Relaxed structures: Pnma BaSi2O5(100) on Pnma InSbS3(001)

2 cells of BaSi2O5(100) on 2 of InSbS3(001), with [010] along [010]; the film is strained by +1.7% and −0.1% in the plane and −0.5% along its normal. The learned potential PET-MAD placed the film on the substrate, for up to three pairs of terminations. DFT then relaxed up to 6 Å on each side of the interface, with the rest of the substrate held and the rest of the film rigid, and the same atoms of each slab alone.

The interface (12 Ba, 12 In, 60 O, 36 S, 12 Sb and 24 Si atoms), relaxed in r2SCAN+rVV10:
156
Lattice="7.6539 0 0 0 9.3148 0 0 0 53.76" pbc="T T F"
S 2.871 7.647 7.091
S 6.698 7.647 7.091
Sb 0.962 9.114 8.021
Sb 4.789 9.114 8.021
S 0.959 4.524 8.216
S 4.786 4.524 8.216
In 2.874 5.961 9.103
In 6.701 5.961 9.103
S 2.869 1.451 9.658
S 6.696 1.451 9.658
S 0.961 7.773 10.08
S 4.788 7.773 10.08
In 0.961 3.293 10.438
In 4.788 3.293 10.438
S 2.876 4.712 11.376
S 6.703 4.712 11.376
Sb 2.871 0.223 11.843
Sb 6.698 0.223 11.843
S 0.957 1.771 12.582
S 4.784 1.771 12.582
S 0.957 6.428 13.74
S 4.784 6.428 13.74
Sb 2.87 4.899 14.522
Sb 6.697 4.899 14.522
S 2.87 0.031 14.936
S 6.697 0.031 14.936
In 0.957 7.915 15.892
In 4.784 7.915 15.892
S 0.957 3.176 16.27
S 4.784 3.176 16.27
S 2.87 6.138 16.717
S 6.697 6.138 16.717
In 2.87 1.4 17.095
In 6.697 1.4 17.095
S 0.957 9.284 18.051
S 4.784 9.284 18.051
Sb 0.957 4.416 18.466
Sb 4.784 4.416 18.466
S 2.87 2.887 19.248
S 6.697 2.887 19.248
S 2.87 7.544 20.406
S 6.697 7.544 20.406
Sb 0.958 9.097 21.163
Sb 4.783 9.096 21.163
S 0.949 4.585 21.631
S 4.789 4.585 21.629
In 2.869 6.013 22.537
In 6.696 6.024 22.548
S 2.866 1.49 22.942
S 6.697 1.54 22.906
S 0.947 7.852 23.345
S 4.789 7.851 23.346
In 0.976 3.369 23.905
In 4.762 3.368 23.901
S 2.87 4.833 24.781
S 6.695 4.81 24.799
Sb 6.696 0.188 24.944
Sb 2.866 0.159 25.027
S 0.974 1.677 25.848
S 4.759 1.675 25.84
Ba 6.67 6.699 28.141
Ba 6.675 2.297 28.345
O 0.559 4.314 28.531
O 5.127 4.309 28.529
O 0.506 8.829 28.495
O 5.173 8.82 28.49
O 2.842 0.471 29.387
O 2.844 5.303 29.592
Si 1.312 0.064 29.735
Si 4.372 0.059 29.731
Si 1.315 4.816 29.821
Si 4.371 4.811 29.819
O 0.605 1.458 30.285
O 5.086 1.45 30.281
O 0.492 6.141 30.349
O 5.198 6.134 30.348
O 1.354 3.804 31.115
O 4.327 3.796 31.111
O 1.367 8.461 31.099
O 4.315 8.455 31.094
Si 0.595 2.438 31.597
Si 5.09 2.432 31.593
Si 0.568 7.143 31.637
Si 5.116 7.139 31.635
O 6.668 2.841 31.801
O 6.668 7.596 31.93
O 1.216 1.895 32.939
O 4.468 1.885 32.933
O 1.225 6.576 32.955
O 4.458 6.569 32.951
Ba 2.843 4.436 33.491
Ba 2.843 9.094 33.491
Ba 6.668 1.778 34.659
Ba 6.668 6.435 34.659
O 0.632 4.329 35.225
O 5.027 4.309 35.207
O 0.632 8.986 35.225
O 5.027 8.966 35.207
O 2.838 3.299 36.248
O 2.838 7.956 36.248
Si 1.29 3.748 36.539
Si 4.389 3.745 36.536
Si 1.29 8.405 36.539
Si 4.389 8.402 36.536
O 0.501 2.4 37.029
O 5.174 2.392 37.02
O 5.174 7.05 37.02
O 0.501 7.057 37.029
O 4.331 0.069 37.845
O 4.331 4.726 37.845
O 1.348 0.066 37.853
O 1.348 4.723 37.853
Si 0.564 1.419 38.339
Si 5.117 1.419 38.336
Si 0.564 6.076 38.339
Si 5.117 6.076 38.336
O 6.666 0.975 38.627
O 6.666 5.632 38.627
O 4.457 1.997 39.65
O 4.457 6.655 39.65
O 1.202 1.983 39.667
O 1.202 6.64 39.667
Ba 2.842 4.11 40.216
Ba 2.842 8.767 40.216
Ba 6.669 2.105 41.386
Ba 6.669 6.762 41.386
O 0.656 4.236 41.934
O 5.054 4.22 41.95
O 0.656 8.893 41.934
O 5.054 8.877 41.95
O 2.854 0.556 43.001
O 2.854 5.214 43.001
Si 1.287 0.14 43.263
Si 4.416 0.131 43.272
Si 1.287 4.798 43.263
Si 4.416 4.788 43.272
O 0.514 1.492 43.757
O 5.193 1.479 43.77
O 0.514 6.149 43.757
O 5.193 6.137 43.77
O 1.309 3.822 44.577
O 4.383 3.809 44.583
O 1.309 8.479 44.577
O 4.383 8.466 44.583
Si 0.56 2.443 45.099
Si 5.142 2.434 45.11
Si 0.56 7.1 45.099
Si 5.142 7.092 45.11
O 6.678 2.868 45.387
O 6.678 7.525 45.387
O 1.355 1.913 46.35
O 1.355 6.57 46.35
O 4.348 1.906 46.362
O 4.348 6.563 46.362
Ba 2.848 4.482 46.681
Ba 2.848 9.139 46.681

The strained slab of Pnma BaSi2O5(100) alone (12 Ba, 60 O and 24 Si atoms), relaxed in r2SCAN+rVV10:
96
Lattice="7.6539 0 0 0 9.3148 0 0 0 32" pbc="T T F"
Ba 6.664 2.131 6.769
Ba 6.664 6.788 6.769
O 0.503 4.22 7.094
O 5.166 4.214 7.091
O 0.503 8.877 7.094
O 5.166 8.872 7.091
O 2.836 0.531 8.052
O 2.836 5.188 8.052
Si 1.302 0.097 8.344
Si 4.37 0.092 8.342
Si 4.37 4.75 8.342
Si 1.302 4.754 8.344
O 0.542 1.473 8.863
O 5.134 1.467 8.861
O 0.542 6.13 8.863
O 5.134 6.124 8.861
O 1.345 3.803 9.683
O 4.324 3.797 9.68
O 1.345 8.461 9.683
O 4.324 8.455 9.68
Si 0.573 2.45 10.178
Si 5.098 2.445 10.175
Si 0.573 7.107 10.178
Si 5.098 7.103 10.175
O 6.662 2.868 10.442
O 6.662 7.525 10.442
O 1.219 1.886 11.501
O 4.451 1.878 11.496
O 1.219 6.543 11.501
O 4.451 6.535 11.496
Ba 2.835 4.42 12.05
Ba 2.835 9.077 12.05
Ba 6.661 1.762 13.218
Ba 6.661 6.419 13.218
O 0.625 4.312 13.784
O 5.02 4.293 13.766
O 0.625 8.97 13.784
O 5.02 8.95 13.766
O 2.831 3.282 14.807
O 2.831 7.94 14.807
Si 1.282 3.732 15.098
Si 4.382 3.729 15.095
Si 1.282 8.389 15.098
Si 4.382 8.386 15.095
O 0.493 2.383 15.588
O 5.167 2.376 15.579
O 0.493 7.041 15.588
O 5.167 7.034 15.579
O 1.341 0.05 16.412
O 4.324 0.053 16.404
O 1.341 4.707 16.412
O 4.324 4.71 16.404
Si 0.556 1.403 16.898
Si 5.11 1.403 16.895
Si 0.556 6.06 16.898
Si 5.11 6.06 16.895
O 6.659 0.959 17.185
O 6.659 5.616 17.185
O 1.195 1.966 18.226
O 4.45 1.981 18.209
O 1.195 6.624 18.226
O 4.45 6.638 18.209
Ba 2.835 4.093 18.774
Ba 2.835 8.751 18.774
Ba 6.661 2.089 19.945
Ba 6.661 6.746 19.945
O 0.649 4.219 20.494
O 5.047 4.204 20.509
O 0.649 8.877 20.494
O 5.047 8.861 20.509
O 2.846 0.54 21.56
O 2.846 5.198 21.56
Si 1.28 0.124 21.822
Si 4.409 0.115 21.831
Si 1.28 4.781 21.822
Si 4.409 4.772 21.831
O 0.507 1.475 22.316
O 5.185 1.463 22.329
O 0.507 6.133 22.316
O 5.185 6.121 22.329
O 1.302 3.806 23.136
O 4.376 3.793 23.142
O 1.302 8.463 23.136
O 4.376 8.45 23.142
Si 0.553 2.427 23.658
Si 5.134 2.418 23.669
Si 0.553 7.084 23.658
Si 5.134 7.075 23.669
O 6.67 2.851 23.946
O 6.67 7.509 23.946
O 1.348 1.897 24.909
O 4.34 1.89 24.921
O 4.34 6.547 24.921
O 1.348 6.554 24.909
Ba 2.84 4.465 25.24
Ba 2.84 9.123 25.24
